Relaxed surfaces of Ca3Ga2Si2 (Immm)

Miller indices refer to the conventional cell with roughly a = 4.1 Å, b = 4.5 Å, c = 18.2 Å. A slab's termination, or an adsorbate's site, needn't be the most stable one. Unless it was free, the lattice is the bulk crystal's, which may come from another functional.

A (001) slab (6 Ca, 4 Ga and 4 Si atoms), relaxed in r2SCAN:
14
Lattice="4.0368 0 0 0 4.4956 0 0 0 30.7947" pbc="T T F"
Ca 2.018 0 7.566
Si 0 2.248 8.261
Ga 2.018 2.248 9.654
Ca 0 0 10.864
Ga 2.018 2.248 12.07
Si 0 2.248 13.441
Ca 2.018 0 14.209
Ca 0 2.248 16.586
Si 2.018 0 17.354
Ga 0 0 18.725
Ca 2.018 2.248 19.931
Ga 0 0 21.141
Si 2.018 0 22.533
Ca 0 2.248 23.229
